Relaxed structures from a DFT study of these cases:
- Mn on Cu's site in CuAl2 (I4/mcm)
- Mn on Al's site in CuAl2 (I4/mcm)

They can include metastable forms and reference structures, such as a clean host or a free molecule. Learned potentials proposed many of the starting structures, and made any amorphous part.

A periodic cell (Al128Cu63Mn, net moment 2.9 μB), relaxed in r2SCAN:
192
Lattice="-12.0028 0 -9.6007 0 12.0028 -9.6007 12.0028 0 -9.6007" pbc="T T T"
Al 0.962 9.957 -26.387
Al -2.046 11.041 -26.387
Al 0.958 8.049 -24.006
Al -0.957 9.956 -23.991
Al -3.953 11.045 -24.006
Al 2.047 11.046 -23.991
Cu 0 6.011 -22.805
Cu -3.002 9.001 -22.801
Cu 3.002 9.001 -22.801
Al 2.046 6.959 -21.604
Al -0.956 8.053 -21.606
Al -5.044 9.957 -21.604
Al 0.959 9.963 -21.599
Al -2.04 11.044 -21.599
Al 3.95 11.046 -21.606
Cu 0 6.014 -20.402
Cu -3.002 9.001 -20.402
Cu 3.002 9.001 -20.402
Al 0.966 2.052 -19.212
Al -0.964 3.975 -19.193
Al 2.04 5.043 -19.198
Al -3.962 5.051 -19.199
Al -2.046 6.959 -19.2
Al 3.957 6.958 -19.201
Al -5.045 8.046 -19.201
Al 6.952 8.041 -19.199
Al 0.956 8.053 -19.198
Al -6.96 9.963 -19.198
Al -0.959 9.963 -19.204
Al 5.044 9.957 -19.2
Al -9.951 11.037 -19.212
Al -3.95 11.046 -19.198
Al 2.04 11.044 -19.204
Al 8.028 11.039 -19.193
Cu 0 0 -17.986
Cu -2.997 3.001 -18.003
Cu 3.001 2.997 -18.003
Cu -6.001 6.001 -18
Cu 0 6.011 -17.999
Cu 6.001 6.001 -18
Cu -9.006 9.001 -18.003
Cu -3.002 9.001 -18.002
Cu 3.002 9.001 -18.002
Cu 9.001 9.006 -18.003
Al 2.046 0.962 -16.786
Al -0.962 2.046 -16.786
Al 5.052 2.05 -16.798
Al -5.043 3.957 -16.801
Al 0.953 3.95 -16.81
Al 3.957 5.043 -16.801
Al -2.05 5.052 -16.798
Al -9.953 6.951 -16.798
Al -3.958 6.959 -16.8
Al 2.046 6.957 -16.799
Al 8.046 6.96 -16.801
Al -6.96 8.046 -16.801
Al -0.958 8.049 -16.797
Al 5.043 8.044 -16.8
Al -5.046 9.957 -16.799
Al 0.957 9.956 -16.812
Al 6.951 9.953 -16.798
Al -8.053 11.05 -16.81
Al -2.047 11.046 -16.812
Al 3.953 11.045 -16.797
Cu 0 0 -15.597
Cu -3.005 3.001 -15.599
Cu 3.001 3.005 -15.599
Cu -6.001 6.001 -15.601
Cu 0.001 6.001 -15.601
Cu 6.001 6.001 -15.601
Cu -8.998 9.002 -15.599
Cu -3.005 9.002 -15.603
Cu 3.001 8.998 -15.603
Cu 9.002 8.998 -15.599
Al -2.047 0.957 -14.39
Al 3.953 0.958 -14.405
Al -5.046 2.046 -14.404
Al 0.957 2.047 -14.39
Al 6.951 2.05 -14.405
Al -6.96 3.957 -14.401
Al -0.958 3.953 -14.405
Al 5.043 3.958 -14.402
Al -3.958 5.043 -14.402
Al 2.046 5.046 -14.404
Al 8.046 5.043 -14.401
Al -9.953 5.052 -14.405
Al -8.044 6.959 -14.402
Al -2.05 6.951 -14.405
Al 3.957 6.96 -14.401
Al 9.957 6.957 -14.404
Al -5.043 8.046 -14.401
Al 6.959 8.044 -14.402
Al 0.953 8.053 -14.393
Al -6.957 9.957 -14.404
Al -0.962 9.957 -14.416
Al 5.052 9.953 -14.405
Al -3.95 11.05 -14.393
Al 2.046 11.041 -14.416
Cu -5.992 0 -13.204
Cu 0 0 -13.204
Cu 5.992 0 -13.204
Cu -9.006 3.001 -13.2
Cu -3.002 3.002 -13.2
Cu 3.002 3.002 -13.2
Cu 9.001 2.997 -13.2
Cu -6.001 6.001 -13.202
Cu 0 5.992 -13.204
Cu 6.001 6.001 -13.202
Cu -2.997 9.001 -13.2
Cu 3.001 9.006 -13.2
Al -9.951 0.966 -11.991
Al -3.95 0.956 -12.005
Al 2.04 0.959 -11.998
Al 8.028 0.964 -12.009
Al -6.96 2.04 -12.004
Al -0.959 2.04 -11.998
Al 5.044 2.046 -12.003
Al 11.037 2.052 -11.991
Al 0.956 3.95 -12.005
Al -11.039 3.975 -12.009
Al -5.045 3.957 -12.002
Al 6.952 3.962 -12.004
Al -2.046 5.044 -12.003
Al 3.957 5.045 -12.002
Al 9.963 5.043 -12.004
Al -8.041 5.051 -12.004
Al -3.962 6.952 -12.004
Al 2.04 6.96 -12.004
Al 8.046 6.958 -12.002
Al -6.958 8.046 -12.002
Al -0.964 8.028 -12.009
Al 5.051 8.041 -12.004
Al -5.043 9.963 -12.004
Al 0.966 9.951 -11.991
Al -2.052 11.037 -11.991
Al 3.975 11.039 -12.009
Cu -5.989 0 -10.801
Cu 0 0 -10.801
Cu 5.989 0 -10.801
Cu -8.98 3.022 -10.801
Cu -3.002 3.002 -10.801
Cu 3.002 3.002 -10.801
Cu 8.98 3.022 -10.801
Cu -6.001 6.001 -10.801
Cu 0 5.989 -10.801
Cu 6.001 6.001 -10.801
Cu -3.022 8.98 -10.801
Cu 3.022 8.98 -10.801
Al -8.028 0.964 -9.593
Al -2.04 0.959 -9.603
Al 3.95 0.956 -9.597
Al 9.951 0.966 -9.611
Al -5.044 2.046 -9.599
Al 0.959 2.04 -9.603
Al 6.96 2.04 -9.598
Al -0.956 3.95 -9.597
Al -6.952 3.962 -9.598
Al 5.045 3.957 -9.6
Al -3.957 5.045 -9.6
Al 2.046 5.044 -9.599
Al -2.04 6.96 -9.598
Al 3.962 6.952 -9.598
Al 0.964 8.028 -9.593
Al -0.966 9.951 -9.611
Cu -5.992 0 -8.398
Cu 0 0 -8.397
Cu 5.992 0 -8.398
Cu -3.002 3.002 -8.402
Cu 3.002 3.002 -8.402
Cu 0 5.992 -8.398
Al -3.953 0.958 -7.196
Al 2.047 0.957 -7.212
Al 8.053 0.953 -7.209
Al -0.957 2.047 -7.212
Al 5.046 2.046 -7.198
Al -5.043 3.958 -7.199
Al 0.958 3.953 -7.196
Al -2.046 5.046 -7.198
Al 3.958 5.043 -7.199
Al -0.953 8.053 -7.209
Cu -6.001 -0.001 -6
Cu 0 0 -6.005
Cu 6.001 0.001 -6
Cu -3.001 3.005 -6.002
Cu 3.005 3.001 -6.002
Cu -0.001 6.001 -6
Al -2.046 0.962 -4.816
Al 3.95 0.953 -4.792
Al 0.962 2.046 -4.816
Al -0.953 3.95 -4.792
Cu 0 0 -3.616
Mn 0 0 -1.2

A periodic cell (Al127Cu64Mn, net moment 3.8 μB), relaxed in r2SCAN:
192
Lattice="-12.0028 0 -9.6007 0 12.0028 -9.6007 12.0028 0 -9.6007" pbc="T T T"
Al 0.96 8.051 -24.007
Al -0.951 9.962 -24.007
Al -3.961 11.042 -24.003
Al 2.047 11.049 -24
Cu 0.002 6.011 -22.805
Cu -2.991 9.004 -22.805
Cu 3.002 9.002 -22.801
Cu -6.017 11.991 -22.801
Al 0.953 3.965 -21.602
Al -2.04 5.049 -21.602
Al -3.953 6.962 -21.602
Al 2.046 6.958 -21.602
Al -0.952 8.05 -21.602
Al -5.037 9.955 -21.602
Al 0.957 9.959 -21.602
Al 6.952 9.958 -21.602
Al -2.044 11.048 -21.602
Al 3.958 11.048 -21.602
Cu 0.002 6.011 -20.398
Cu -2.991 9.004 -20.398
Cu 3.002 9.002 -20.403
Cu -6.017 11.991 -20.403
Al 0.945 2.054 -19.195
Al -0.96 3.971 -19.197
Al -3.954 5.048 -19.198
Al 2.04 5.042 -19.2
Al -2.041 6.961 -19.195
Al 3.955 6.955 -19.202
Al -5.031 8.042 -19.197
Al 6.953 8.042 -19.2
Al 0.96 8.051 -19.196
Al -6.948 9.947 -19.195
Al -0.951 9.962 -19.196
Al 5.046 9.96 -19.203
Al -9.992 11.013 -19.249
Al -3.961 11.042 -19.2
Al 2.047 11.049 -19.203
Al 8.047 11.048 -19.206
Cu 0 0.01 -17.997
Cu -3.002 3.004 -17.999
Cu 2.998 2.999 -18.002
Cu -5.999 6 -17.999
Cu 0.003 6.011 -17.992
Cu 6 5.998 -18.003
Cu -8.993 9.002 -17.997
Cu -2.991 9.005 -17.992
Cu 3.007 9.003 -18.004
Cu 9.017 9.007 -18.012
Cu -6.003 12 -18.002
Al 2.045 0.954 -16.804
Al -0.957 2.052 -16.794
Al -5.047 3.955 -16.799
Al 0.956 3.965 -16.797
Al -2.042 5.049 -16.796
Al 3.955 5.046 -16.802
Al -3.953 6.96 -16.796
Al 2.048 6.964 -16.793
Al 8.049 6.96 -16.807
Al -6.95 8.045 -16.794
Al 5.053 8.045 -16.809
Al -0.942 8.06 -16.788
Al -11.028 9.977 -16.8
Al -5.038 9.958 -16.797
Al 0.975 9.977 -16.802
Al 6.965 9.958 -16.806
Al -8.048 11.047 -16.804
Al -2.038 11.05 -16.793
Al 3.955 11.047 -16.798
Al 9.965 11.05 -16.81
Cu 0.001 0.006 -15.598
Cu -3.004 3 -15.599
Cu 3 3 -15.602
Cu -6.002 5.998 -15.599
Cu 0.005 6.017 -15.59
Cu 6.004 6 -15.603
Cu -8.996 9.003 -15.598
Cu -2.985 9.007 -15.59
Cu 3.01 9.002 -15.605
Cu 9.012 9.005 -15.61
Cu 6 12 -15.601
Al -2.047 0.955 -14.401
Al 3.958 0.958 -14.402
Al -5.053 2.039 -14.399
Al 0.958 2.045 -14.4
Al 6.958 2.044 -14.403
Al -6.963 3.949 -14.399
Al -0.96 3.952 -14.403
Al 5.045 3.957 -14.403
Al -9.963 5.042 -14.403
Al -3.963 5.039 -14.398
Al 2.046 5.046 -14.397
Al 8.049 5.048 -14.405
Al -2.056 6.946 -14.399
Al -8.048 6.955 -14.401
Al 3.968 6.952 -14.405
Al 9.962 6.961 -14.408
Al -5.05 8.042 -14.403
Al 6.972 8.042 -14.406
Al 0.967 8.066 -14.373
Al 5.054 9.947 -14.407
Al -6.957 9.96 -14.4
Al -0.936 9.969 -14.373
Al -3.956 11.048 -14.397
Al 2.011 11.013 -14.354
Cu 0 0.001 -13.2
Cu 6.004 0.002 -13.201
Cu -9.014 2.985 -13.2
Cu -3.008 2.993 -13.2
Cu 3.002 3.003 -13.201
Cu 8.995 3.01 -13.203
Cu -6.009 5.994 -13.2
Cu -0.005 5.987 -13.201
Cu 6.01 5.995 -13.203
Cu -3.015 8.997 -13.201
Cu 3.039 8.972 -13.206
Al -3.97 0.949 -12.001
Al 2.046 0.957 -12.001
Al 8.051 0.956 -12.001
Al -6.971 2.031 -12.001
Al -0.96 2.042 -12.001
Al 5.047 2.046 -12.001
Al 11.035 2.068 -12.001
Al -5.056 3.946 -12.001
Al 0.956 3.952 -12.001
Al 6.958 3.957 -12.001
Al -8.053 5.032 -12.001
Al -2.051 5.039 -12.001
Al 3.957 5.051 -12.001
Al -3.963 6.951 -12.001
Al 2.037 6.971 -12.001
Al -6.96 8.042 -12.001
Al -0.991 8.011 -12.001
Al 5.069 8.034 -12.001
Mn 0.897 9.899 -12.001
Al -2.031 11.039 -12.001
Al 3.929 11.016 -12.001
Cu 0 0.001 -10.802
Cu 6.004 0.002 -10.801
Cu -9.014 2.985 -10.802
Cu -3.008 2.993 -10.802
Cu 3.002 3.003 -10.801
Cu 8.995 3.01 -10.799
Cu -6.009 5.994 -10.802
Cu -0.005 5.987 -10.801
Cu 6.01 5.995 -10.799
Cu -3.015 8.997 -10.801
Cu 3.039 8.972 -10.796
Al -8.069 0.933 -9.596
Al -2.047 0.955 -9.601
Al 3.958 0.958 -9.6
Al 9.952 0.968 -9.597
Al -5.053 2.039 -9.603
Al 0.958 2.045 -9.602
Al 6.958 2.044 -9.598
Al -6.963 3.949 -9.603
Al -0.96 3.952 -9.599
Al 5.045 3.957 -9.598
Al -3.963 5.039 -9.603
Al 2.046 5.046 -9.605
Al -2.056 6.946 -9.603
Al 3.968 6.952 -9.597
Al 0.967 8.066 -9.628
Al -0.936 9.969 -9.628
Cu 0.001 0.006 -8.403
Cu 6.001 -0.001 -8.4
Cu -3.004 3 -8.402
Cu 3 3 -8.4
Cu 0.005 6.017 -8.412
Al -3.957 0.955 -7.201
Al 2.045 0.954 -7.198
Al 8.046 0.955 -7.2
Al -6.961 2.041 -7.206
Al 5.042 2.041 -7.195
Al -0.957 2.052 -7.208
Al -5.047 3.955 -7.203
Al 0.956 3.965 -7.205
Al -2.042 5.049 -7.206
Al 3.955 5.046 -7.2
Al 2.048 6.964 -7.209
Al -0.942 8.06 -7.214
Cu -6.002 -0.001 -6.002
Cu 0 0.01 -6.005
Cu -3.002 3.004 -6.003
Cu 2.998 2.999 -6
Cu 0.003 6.011 -6.01
Al 3.933 0.933 -4.805
Al -2.05 0.968 -4.804
Al 0.945 2.054 -4.807
Al -0.96 3.971 -4.805
Cu -0.03 0.038 -3.605
Al 2.013 0.929 -2.4
Cu -0.03 0.038 -1.195
